Relaxed structures from a DFT study of interstitial H near the interface of amorphous Al2O3 on amorphous InGa3Zn2O8

They can include metastable forms and reference structures, such as a clean host or a free molecule. Learned potentials proposed many of the starting structures, and made any amorphous part.

A periodic cell (Al52Ga30HIn10O158Zn20, charge -1), relaxed in r2SCAN:
271
Lattice="11 0 0 0 11 0 0 0 25.3497" pbc="T T T"
Ga 8.385 3.898 0.215
O 7.869 9.384 0.21
O 0.28 9.893 0.259
In 2.514 3.885 0.449
Zn 7.581 0.346 0.737
Zn 3.611 0.678 0.685
O 5.617 7.174 0.723
Ga 9.582 9.088 0.918
Ga 5.543 5.214 0.967
Ga 3.428 7.323 0.983
O 3.684 5.458 1.141
O 5.761 3.183 1.203
O 8.965 5.441 1.186
O 1.513 7.725 1.189
In 0.003 6.179 1.288
O 9.033 2.807 1.562
O 2.986 2.271 1.693
Zn 10.963 2.826 1.707
O 3.28 10.087 1.695
O 0.367 0.941 1.77
Zn 1.42 9.738 1.893
O 8.985 10.559 2.121
O 6.273 0.363 2.193
O 0.828 4.419 2.318
O 9.862 7.803 2.313
Ga 6.035 2.11 2.639
O 3.922 7.797 2.745
O 6.013 5.497 2.793
Zn 8.301 6.426 2.767
O 7.254 8.015 3.035
Ga 10.27 0.368 3.194
Zn 8.746 3.742 3.196
Ga 5.624 7.289 3.29
Ga 3.837 9.827 3.41
Ga 2.838 1.99 3.478
In 7.288 10.02 3.479
O 0.375 9.818 3.604
O 7.352 2.543 3.822
O 0.911 6.679 3.798
O 4.647 2.523 3.895
Zn 4.805 4.562 3.932
Ga 10.699 8.058 3.954
O 2.867 0.306 4.121
Ga 1.291 4.766 4.077
Zn 2.761 7.096 4.24
O 10.027 1.898 4.267
O 8.726 5.267 4.299
O 5.409 9.667 4.325
O 1.789 2.921 4.618
O 3.109 5.207 4.637
O 8.727 10.712 4.871
O 2.936 8.853 4.981
Ga 8.268 1.565 5.113
O 5.204 7.16 5.119
Zn 1.619 10.291 5.128
O 5.864 4.203 5.649
O 9.998 7.989 5.613
Ga 5.366 2.406 5.663
O 6.561 1.023 5.792
O 0.515 4.706 5.795
Zn 10.597 2.988 5.881
Ga 4.609 8.776 5.908
In 7.764 4.987 6.179
Zn 4.755 5.855 6.402
O 8.659 2.856 6.461
In 2.414 3.827 6.584
Zn 10.716 6.328 6.573
In 9.175 9.617 6.685
O 0.541 10.213 6.682
O 4.005 2.406 6.876
O 4.515 10.395 6.878
O 7.136 9.189 7.144
Ga 6.287 10.809 7.203
O 1.314 7.014 7.449
O 0.821 2.536 7.456
O 9.186 5.659 7.458
Zn 1.295 0.675 7.613
O 6.305 6.003 7.619
O 3.59 5.122 7.723
O 4.221 7.998 7.685
Ga 0.86 8.7 7.823
O 8.98 0.3 8.066
O 6.214 1.217 8.405
In 8.053 2.245 8.477
O 10.107 8.802 8.463
O 2.908 0.64 8.621
Ga 4.404 1.777 8.649
Ga 3.822 9.755 8.552
Zn 2.873 6.729 8.698
In 6.183 7.839 8.721
Ga 5.444 4.841 8.929
O 2.079 9.286 9.014
O 7.121 4.02 9.142
Ga 0.353 2.746 9.279
Zn 8.748 5.165 9.251
O 5.452 9.691 9.511
O 9.632 3.244 9.555
O 4.457 3.373 9.616
O 0.235 0.888 9.764
O 1.613 3.976 9.826
Ga 9.556 10.979 9.819
O 4.863 6.334 9.935
Ga 9.484 7.924 9.933
O 7.772 7.294 9.952
H 4.531 0.999 10.149
Zn 1.947 0.026 10.265
O 10.072 6.252 10.37
Zn 6.093 0.344 10.479
O 8.132 1.034 10.54
O 2.184 6.904 10.674
Ga 3.097 3.379 10.829
O 9.765 9.496 10.992
In 0.758 5.429 11.166
O 2.975 9.865 11.369
O 2.437 1.786 11.505
In 9.095 2.597 11.658
Zn 7.813 6.308 11.724
Ga 4.407 6.404 11.731
Ga 2.212 8.33 11.895
O 10.968 3.538 11.989
O 3.557 4.691 12.059
O 5.37 0.991 12.246
O 8.215 4.476 12.178
O 6.065 6.912 12.413
Zn 3.662 0.241 12.526
O 10.28 1.094 12.816
Ga 1.063 1.577 12.779
Ga 9.851 9.111 12.844
O 3.503 7.503 12.99
O 8.515 7.825 12.959
O 0.634 8.337 12.986
O 0.651 5.651 13.288
O 1.952 0.111 13.524
Ga 6.225 1.884 13.517
Ga 6.756 8.236 13.548
O 8.069 2.149 13.684
O 6.019 3.699 13.747
Al 0.079 4.064 13.7
Zn 4.14 4.156 13.776
O 6.649 10.017 13.845
Al 7.851 4.115 13.867
O 1.307 2.857 14.066
Al 0.73 7.072 14.269
O 9.741 10.032 14.434
Ga 9.472 0.952 14.592
O 9.578 4.076 14.621
O 7.524 5.627 14.823
Al 3.767 7.519 14.818
O 4.229 5.721 15.033
O 5.794 7.622 15.11
O 3.396 9.322 15.104
Al 2.036 10.502 15.145
O 5.586 1.374 15.225
O 2.116 6.811 15.273
O 10.37 7.301 15.336
Al 6.532 10.84 15.361
O 3.331 3.439 15.513
Al 5.9 5.805 15.648
Al 8.816 6.508 15.744
Al 1.501 2.524 15.84
O 8.132 0.362 15.949
O 10.582 1.92 15.896
Al 2.587 5.147 15.887
Al 9.988 9.018 15.947
O 2.346 0.973 16.058
O 0.899 4.293 16.116
O 8.313 8.228 16.108
O 0.716 9.683 16.052
Al 4.833 2.721 16.206
Al 9.9 3.592 16.403
O 5.859 4.152 16.523
O 5.784 9.812 16.552
Al 4.113 9.38 16.742
Al 6.637 8.224 16.755
O 8.175 2.891 16.952
O 9.063 5.203 16.953
O 4.124 7.67 17.028
O 6.752 6.392 17.201
Al 7.395 4.437 17.379
Al 8.069 1.234 17.493
O 2.726 5.328 17.631
O 4.388 1.98 17.701
O 2.97 10.216 17.668
O 1.64 2.546 17.817
Al 1.216 9.64 17.784
Al 2.774 1.042 17.939
O 10.284 9.13 18.123
O 10.402 3.476 18.227
Al 1.275 4.361 18.242
Al 2.967 6.999 18.166
O 1.501 7.974 18.239
O 6.635 0.641 18.34
O 9.461 0.838 18.512
O 6.954 8.558 18.481
O 0.987 0.217 18.61
Al 0.028 1.822 18.571
O 0.218 5.755 18.574
Al 7.354 6.855 18.949
Al 9.573 5.073 18.967
Al 10.854 7.452 18.962
O 7.615 4.791 19.101
O 9.097 6.882 19.112
Al 5.231 1.573 19.233
Al 6.481 10.086 19.389
Al 9.559 10.262 19.359
O 3.496 0.942 19.695
O 4.834 9.366 19.669
O 3.562 6.827 19.798
O 1.962 4.269 20.043
O 6.066 2.925 20.141
O 6.061 6.454 20.101
O 8.062 10.092 20.242
O 0.563 1.9 20.286
Al 1.086 0.155 20.498
Al 6.244 4.713 20.531
O 5.822 0.478 20.636
O 2.202 9.743 20.599
O 9.895 4.704 20.686
O 0.296 7.5 20.682
Al 5.01 7.843 20.655
Al 3.877 10.473 20.693
Al 3.031 5.496 20.804
O 10.539 10.327 20.791
Al 1.409 3.062 21.233
O 4.459 4.605 21.381
Al 6.667 1.833 21.493
Al 0.152 5.832 21.546
Al 1.834 8.152 21.542
O 6.355 8.582 21.639
O 1.911 6.255 21.936
O 3.696 8.222 21.899
Al 7.709 9.576 21.905
O 8.346 2.349 21.981
O 7.283 4.887 22.038
Al 8.97 4.224 22.15
O 2.78 2.454 22.247
O 1.114 0.39 22.295
O 0.532 4.001 22.408
O 4.017 10.939 22.495
Al 10.726 10.174 22.607
Al 4.216 3.406 22.667
O 9.195 9.057 22.732
O 9.872 6.042 22.766
O 7.2 0.101 22.866
O 5.713 2.477 22.85
O 0.91 8.818 23.042
Al 2.583 0.835 23.055
O 5.085 6.38 23.426
Al 8.532 1.359 23.47
Al 6.662 5.767 23.456
Al 4.301 7.904 23.493
Al 5.473 10.798 23.541
Al 9.331 7.473 23.56
O 10.035 0.482 23.881
O 9.343 3.773 23.936
Al 0.108 3.97 24.082
O 7.663 7.109 24.058
O 5.459 9.139 24.165
O 4.098 3.487 24.428
O 2.959 8.001 24.629
O 2.168 0.558 24.709
Al 5.76 2.602 24.773
O 6.708 4.575 24.833
Al 1.129 8.377 24.786
O 5.179 0.87 24.905
O 7.586 1.925 24.869
O 0.972 5.171 25.02
O 10.344 7.693 24.998
O 0.58 2.591 25.086
Al 6.661 8.197 25.084
Al 0.454 0.747 25.233

A periodic cell (Al52Ga30HIn10O158Zn20, net moment 1 μB), relaxed in r2SCAN:
271
Lattice="11 0 0 0 11 0 0 0 25.3497" pbc="T T T"
Ga 8.349 3.883 0.212
O 7.832 9.381 0.221
O 0.261 9.884 0.261
In 2.487 3.884 0.445
Zn 3.579 0.683 0.719
O 5.558 7.163 0.659
Zn 7.514 0.344 0.755
Ga 9.551 9.087 0.92
Ga 5.518 5.216 0.975
Ga 3.428 7.319 1.006
O 5.755 3.18 1.232
O 3.658 5.446 1.165
O 8.91 5.446 1.151
O 1.493 7.71 1.197
In 10.949 6.181 1.274
O 8.999 2.799 1.567
O 0.35 0.96 1.717
O 2.966 2.292 1.722
Zn 10.933 2.84 1.663
O 3.281 10.083 1.734
Zn 1.429 9.685 1.879
O 8.94 10.546 2.135
O 6.226 0.361 2.233
O 0.743 4.437 2.319
O 9.807 7.795 2.317
Ga 5.986 2.114 2.693
Zn 8.229 6.385 2.748
O 5.985 5.526 2.791
O 3.92 7.793 2.776
Ga 10.272 0.372 3.108
O 7.21 7.99 3.105
Zn 8.723 3.687 3.221
Ga 5.586 7.276 3.42
Ga 2.825 2.021 3.517
Ga 3.834 9.84 3.461
In 7.241 10.002 3.498
O 0.337 9.818 3.567
O 0.86 6.702 3.83
O 7.324 2.495 3.887
Zn 4.699 4.588 3.867
O 4.625 2.547 3.959
Ga 10.643 8.068 3.954
O 2.863 0.331 4.138
Ga 1.183 4.795 4.075
O 10.005 1.811 4.239
O 8.723 5.24 4.279
Zn 2.728 7.094 4.271
O 5.382 9.675 4.436
O 1.681 2.915 4.62
O 3.008 5.185 4.593
O 2.889 8.86 4.995
O 8.6 10.66 4.966
Ga 8.277 1.517 5.148
Zn 1.542 10.303 5.061
O 5.085 7.146 5.216
O 5.842 4.348 5.497
O 10.066 8.075 5.671
Ga 5.421 2.572 5.769
Zn 10.755 2.801 5.842
O 0.44 4.716 5.824
O 6.564 1.133 6.012
Ga 4.496 8.758 6.013
In 7.816 4.87 6.162
O 8.789 2.825 6.429
In 2.368 3.933 6.547
Zn 4.88 5.808 6.553
Zn 10.779 6.388 6.631
In 9.069 9.571 6.748
O 3.872 2.312 6.813
O 0.946 10.525 6.802
O 4.407 10.384 7
O 7.058 9.159 7.239
Ga 6.201 10.773 7.216
Zn 2.285 0.865 7.344
O 0.991 2.451 7.428
O 1.34 7.194 7.441
O 9.207 5.68 7.451
O 3.529 5.131 7.7
O 6.479 5.953 7.683
O 4.277 8.001 7.809
Ga 0.979 8.935 7.786
O 6.286 3.258 7.884
O 9.014 0.279 8.054
In 8.007 2.114 8.372
Ga 4.745 2.055 8.531
O 10.211 8.935 8.467
O 6.191 0.855 8.736
Zn 2.9 6.741 8.65
In 6.235 7.765 8.833
Ga 3.938 9.772 8.807
O 3.382 0.782 8.986
Ga 5.845 4.723 9.087
O 2.141 9.44 9.072
Ga 0.346 2.697 9.173
Zn 8.956 5.221 9.294
O 9.564 3.238 9.418
O 1.642 3.911 9.774
O 5.471 9.497 9.831
Ga 9.653 10.966 9.794
O 0.223 0.98 9.943
O 4.664 3.321 9.862
H 7.348 4.624 9.855
O 4.998 6.213 9.917
O 7.954 7.287 9.948
Ga 9.658 7.947 9.925
O 10.36 6.296 10.239
Zn 1.946 0.121 10.251
O 8.214 1.004 10.542
Zn 6.312 0.103 10.609
O 2.394 6.942 10.678
Ga 3.118 3.337 10.805
O 9.839 9.501 11.003
In 0.956 5.408 11.168
O 2.991 9.919 11.373
O 2.482 1.794 11.576
In 9.136 2.583 11.625
Ga 4.322 6.432 11.644
Zn 7.77 6.31 11.71
O 10.99 3.539 11.926
Ga 2.246 8.394 11.922
O 5.349 1.021 12.045
O 3.405 4.729 12.031
O 8.276 4.492 12.167
O 6.016 6.941 12.342
Zn 3.654 0.278 12.536
Ga 1.054 1.59 12.78
Ga 9.845 9.097 12.844
O 10.267 1.13 12.854
O 8.483 7.835 12.947
O 3.494 7.517 13.007
O 0.643 8.335 12.97
O 0.64 5.648 13.262
Ga 6.177 1.9 13.38
O 1.931 0.115 13.524
Ga 6.704 8.248 13.487
O 8.016 2.155 13.627
O 5.973 3.715 13.623
Al 0.031 4.065 13.636
Zn 4.102 4.202 13.722
Al 7.83 4.097 13.828
O 6.588 10.042 13.756
O 1.251 2.878 14.073
Al 0.731 7.064 14.247
O 9.724 10.03 14.424
Ga 9.451 0.961 14.588
O 9.562 4.058 14.605
O 7.505 5.61 14.787
Al 3.75 7.521 14.82
O 4.214 5.723 15.022
O 5.521 1.381 15.093
O 5.787 7.627 15.076
O 3.37 9.328 15.094
Al 2.008 10.501 15.138
O 2.098 6.802 15.275
O 10.357 7.291 15.296
Al 6.489 10.862 15.281
O 3.3 3.445 15.481
Al 5.888 5.803 15.612
Al 8.802 6.496 15.701
Al 1.467 2.524 15.835
O 8.081 0.385 15.898
O 10.558 1.911 15.913
Al 2.575 5.14 15.882
Al 9.977 9.001 15.916
O 2.32 0.973 16.05
Al 4.806 2.713 16.141
O 8.306 8.215 16.091
O 0.695 9.673 16.051
O 0.881 4.291 16.169
Al 9.884 3.591 16.395
O 5.854 4.132 16.457
O 5.772 9.828 16.496
Al 6.623 8.231 16.712
Al 4.102 9.396 16.717
O 8.16 2.887 16.942
O 9.046 5.205 16.931
O 4.112 7.684 17.005
O 6.723 6.386 17.172
Al 7.373 4.432 17.346
Al 8.053 1.226 17.464
O 4.391 1.965 17.648
O 2.718 5.33 17.628
O 2.959 10.215 17.665
O 1.622 2.532 17.82
Al 1.202 9.635 17.78
Al 2.764 1.045 17.919
Al 2.96 7.004 18.145
O 10.267 9.114 18.129
O 10.375 3.471 18.229
Al 1.252 4.353 18.208
O 1.485 7.967 18.241
O 6.622 0.634 18.323
O 6.928 8.56 18.445
O 9.435 0.818 18.496
O 0.964 0.203 18.614
Al 0.005 1.812 18.561
O 0.197 5.747 18.597
Al 7.324 6.852 18.914
Al 10.823 7.451 18.936
Al 9.54 5.056 18.963
O 7.584 4.788 19.074
O 9.071 6.873 19.106
Al 5.222 1.579 19.197
Al 6.467 10.086 19.358
Al 9.536 10.249 19.353
O 3.494 0.956 19.666
O 4.83 9.358 19.684
O 3.552 6.827 19.782
O 1.94 4.258 20.024
O 6.044 2.924 20.13
O 6.046 6.456 20.088
O 8.033 10.066 20.238
O 0.532 1.889 20.286
Al 1.059 0.146 20.496
Al 6.224 4.711 20.512
O 5.798 0.474 20.617
O 2.202 9.754 20.603
O 9.848 4.69 20.689
O 0.266 7.494 20.676
Al 4.977 7.825 20.653
Al 3.881 10.504 20.68
Al 3.012 5.483 20.763
O 10.517 10.302 20.79
Al 1.391 3.054 21.219
O 4.431 4.6 21.372
Al 6.631 1.828 21.485
Al 0.111 5.797 21.546
Al 1.824 8.172 21.544
O 6.332 8.56 21.649
O 1.875 6.269 21.875
O 3.671 8.201 21.906
Al 7.686 9.575 21.909
O 8.312 2.336 21.978
O 7.249 4.876 22.031
Al 8.919 4.186 22.141
O 2.755 2.447 22.241
O 1.088 0.378 22.298
O 0.53 4.02 22.392
O 4.001 10.943 22.491
Al 10.699 10.167 22.61
Al 4.191 3.399 22.664
O 9.169 9.051 22.735
O 9.857 6.04 22.773
O 7.172 0.094 22.865
O 5.681 2.459 22.851
O 0.887 8.806 23.039
Al 2.56 0.829 23.053
O 5.062 6.379 23.385
Al 8.502 1.349 23.474
Al 6.639 5.756 23.452
Al 4.274 7.903 23.505
Al 9.305 7.466 23.562
Al 5.445 10.813 23.551
O 10.009 0.474 23.877
O 9.316 3.76 23.925
Al 0.083 3.981 24.064
O 7.634 7.104 24.051
O 5.44 9.143 24.145
O 4.074 3.487 24.428
O 2.936 7.992 24.642
O 2.16 0.551 24.711
Al 5.732 2.605 24.789
O 6.666 4.56 24.826
Al 1.107 8.364 24.789
O 5.155 0.868 24.929
O 7.558 1.92 24.873
O 0.945 5.176 25.014
O 10.315 7.692 25.002
O 0.57 2.595 25.053
Al 6.634 8.197 25.073
Al 0.44 0.743 25.211

A periodic cell (Al52Ga30HIn10O158Zn20, charge -1), relaxed in r2SCAN:
271
Lattice="11 0 0 0 11 0 0 0 25.3497" pbc="T T T"
Ga 8.357 3.894 0.222
O 7.837 9.378 0.226
O 0.27 9.885 0.265
In 2.498 3.885 0.452
Zn 7.506 0.335 0.748
Zn 3.593 0.678 0.715
O 5.575 7.175 0.686
Ga 9.558 9.088 0.92
Ga 5.529 5.225 0.973
Ga 3.447 7.328 1
O 5.767 3.177 1.236
O 3.669 5.452 1.16
O 8.924 5.454 1.162
O 1.506 7.712 1.195
In 10.964 6.185 1.282
O 9.002 2.811 1.58
O 0.355 0.961 1.72
O 2.985 2.287 1.722
Zn 10.934 2.84 1.668
O 3.291 10.078 1.73
Zn 1.438 9.682 1.881
O 8.946 10.547 2.14
O 6.228 0.355 2.235
O 0.764 4.431 2.314
O 9.817 7.801 2.322
Ga 5.997 2.11 2.695
O 5.996 5.521 2.792
Zn 8.244 6.39 2.758
O 3.928 7.794 2.779
Ga 10.281 0.371 3.112
O 7.222 7.988 3.13
Zn 8.719 3.696 3.235
Ga 5.594 7.272 3.419
Ga 2.844 2.014 3.518
Ga 3.843 9.831 3.459
In 7.248 10.002 3.503
O 0.348 9.818 3.569
O 0.869 6.699 3.812
O 7.337 2.481 3.887
Zn 4.719 4.584 3.875
O 4.642 2.544 3.967
Ga 10.656 8.067 3.96
O 2.876 0.322 4.132
Ga 1.199 4.786 4.071
O 10.017 1.806 4.249
O 8.724 5.246 4.292
Zn 2.735 7.089 4.271
O 5.388 9.678 4.441
O 1.702 2.905 4.615
O 3.023 5.182 4.583
O 2.893 8.857 4.996
O 8.605 10.657 4.974
Zn 1.554 10.306 5.066
Ga 8.288 1.515 5.156
O 5.088 7.144 5.215
O 5.867 4.348 5.502
O 10.081 8.08 5.676
Ga 5.438 2.578 5.783
Zn 10.752 2.821 5.847
O 0.457 4.713 5.807
O 6.574 1.133 6.022
Ga 4.5 8.754 6.013
In 7.832 4.902 6.197
O 8.793 2.821 6.437
In 2.371 3.928 6.54
Zn 4.879 5.801 6.553
Zn 10.786 6.38 6.651
O 3.88 2.309 6.815
In 9.077 9.567 6.755
O 0.948 10.521 6.805
O 4.413 10.383 7.002
O 7.064 9.16 7.244
Ga 6.206 10.772 7.222
Zn 2.279 0.866 7.355
O 0.991 2.451 7.436
O 9.229 5.668 7.477
O 1.352 7.193 7.454
O 3.528 5.115 7.704
O 6.46 5.954 7.701
O 4.274 8.004 7.812
Ga 0.984 8.928 7.791
O 6.284 3.255 7.895
O 9.017 0.276 8.064
In 8.01 2.114 8.375
Ga 4.747 2.057 8.537
O 10.215 8.94 8.482
O 6.193 0.854 8.743
Zn 2.903 6.727 8.653
In 6.231 7.762 8.835
Ga 3.939 9.768 8.805
O 3.384 0.786 8.991
Ga 5.834 4.731 9.089
O 2.142 9.451 9.074
Ga 0.345 2.697 9.179
Zn 8.949 5.218 9.297
O 9.562 3.227 9.436
O 1.635 3.912 9.791
O 5.468 9.498 9.834
Ga 9.657 10.96 9.803
O 4.662 3.322 9.87
H 7.34 4.638 9.866
O 4.98 6.217 9.928
Ga 9.651 7.948 9.932
O 0.226 0.979 9.953
O 7.939 7.318 9.971
Zn 1.95 0.119 10.257
O 10.334 6.295 10.276
Zn 6.316 0.098 10.614
O 8.216 0.993 10.557
O 2.378 6.941 10.692
Ga 3.116 3.34 10.815
O 9.848 9.499 11.018
In 0.945 5.41 11.18
O 2.99 9.915 11.383
O 2.486 1.792 11.585
In 9.139 2.579 11.634
Zn 7.776 6.308 11.713
Ga 4.326 6.431 11.659
O 10.989 3.541 11.944
Ga 2.244 8.391 11.933
O 3.41 4.727 12.045
O 5.354 1.016 12.053
O 8.274 4.487 12.174
O 6.022 6.934 12.357
Zn 3.659 0.272 12.542
Ga 1.06 1.583 12.79
O 10.273 1.124 12.865
Ga 9.849 9.096 12.859
O 3.5 7.52 13.017
O 8.489 7.832 12.961
O 0.645 8.334 12.988
O 0.641 5.648 13.278
Ga 6.182 1.894 13.389
O 1.94 0.112 13.536
Ga 6.711 8.242 13.499
O 8.02 2.15 13.634
O 5.978 3.709 13.633
Al 0.041 4.062 13.655
Zn 4.107 4.199 13.733
Al 7.835 4.095 13.836
O 6.592 10.039 13.765
O 1.263 2.872 14.077
Al 0.732 7.064 14.264
O 9.727 10.027 14.443
Ga 9.457 0.957 14.599
O 9.563 4.049 14.612
O 7.51 5.612 14.791
Al 3.758 7.523 14.831
O 4.22 5.723 15.03
O 5.524 1.378 15.103
O 5.791 7.626 15.086
O 3.383 9.328 15.108
Al 2.022 10.502 15.153
O 2.105 6.805 15.283
O 10.36 7.292 15.315
Al 6.494 10.858 15.292
O 3.309 3.445 15.489
Al 5.894 5.803 15.621
Al 8.802 6.5 15.715
Al 1.476 2.528 15.842
O 8.084 0.385 15.908
O 10.565 1.911 15.918
Al 2.578 5.141 15.89
Al 9.985 9.002 15.945
O 2.329 0.98 16.057
O 8.307 8.218 16.1
O 0.706 9.676 16.056
Al 4.812 2.711 16.153
O 0.887 4.292 16.157
Al 9.886 3.588 16.402
O 5.86 4.131 16.465
O 5.778 9.825 16.505
Al 6.627 8.23 16.728
Al 4.109 9.393 16.738
O 9.044 5.199 16.932
O 8.161 2.883 16.95
O 4.117 7.679 17.018
O 6.73 6.385 17.178
Al 7.377 4.43 17.358
Al 8.052 1.223 17.476
O 2.725 5.329 17.633
O 4.397 1.966 17.661
O 2.96 10.221 17.665
O 1.63 2.541 17.824
Al 1.208 9.637 17.787
Al 2.769 1.048 17.93
O 10.272 9.121 18.12
O 10.38 3.472 18.23
Al 1.258 4.362 18.225
Al 2.963 7.002 18.162
O 1.493 7.971 18.241
O 6.624 0.628 18.331
O 9.443 0.823 18.496
O 6.929 8.557 18.458
O 0.97 0.21 18.614
Al 0.011 1.817 18.564
O 0.199 5.753 18.571
Al 7.331 6.851 18.928
Al 9.553 5.069 18.961
Al 10.837 7.448 18.957
O 7.592 4.789 19.082
O 9.075 6.878 19.1
Al 5.229 1.571 19.212
Al 6.468 10.078 19.384
Al 9.545 10.254 19.355
O 3.499 0.952 19.676
O 4.819 9.365 19.666
O 3.55 6.828 19.797
O 1.944 4.269 20.038
O 6.055 2.922 20.135
O 6.046 6.453 20.09
O 8.048 10.078 20.236
O 0.543 1.896 20.286
Al 1.064 0.153 20.5
Al 6.229 4.711 20.522
O 5.812 0.475 20.628
O 2.192 9.753 20.6
O 9.867 4.708 20.684
O 0.277 7.502 20.678
Al 4.993 7.84 20.655
Al 3.87 10.485 20.685
Al 3.015 5.493 20.798
O 10.52 10.323 20.793
Al 1.391 3.063 21.226
O 4.442 4.596 21.377
Al 6.648 1.832 21.492
Al 0.134 5.831 21.539
Al 1.82 8.152 21.537
O 6.34 8.576 21.632
O 1.895 6.254 21.928
O 3.677 8.224 21.899
Al 7.692 9.571 21.902
O 8.328 2.345 21.987
O 7.264 4.881 22.035
Al 8.951 4.217 22.15
O 2.758 2.457 22.249
O 1.095 0.385 22.302
O 0.508 4.003 22.399
O 4.005 10.95 22.491
Al 10.707 10.166 22.607
Al 4.2 3.402 22.67
O 9.176 9.053 22.736
O 9.863 6.038 22.771
O 7.185 0.096 22.868
O 5.693 2.464 22.856
O 0.894 8.811 23.043
Al 2.567 0.835 23.055
O 5.064 6.376 23.402
Al 8.512 1.351 23.476
Al 6.639 5.76 23.452
Al 4.28 7.9 23.492
Al 5.454 10.806 23.543
Al 9.312 7.467 23.561
O 10.019 0.474 23.883
O 9.322 3.772 23.942
Al 0.09 3.981 24.074
O 7.641 7.103 24.055
O 5.44 9.143 24.152
O 4.082 3.479 24.436
O 2.947 7.998 24.64
O 2.168 0.554 24.713
Al 5.744 2.601 24.792
O 6.674 4.565 24.833
Al 1.118 8.365 24.786
O 5.172 0.862 24.927
O 7.57 1.918 24.879
O 0.953 5.175 25.022
O 10.322 7.693 25.003
O 0.577 2.595 25.062
Al 6.635 8.196 25.07
Al 0.447 0.743 25.213
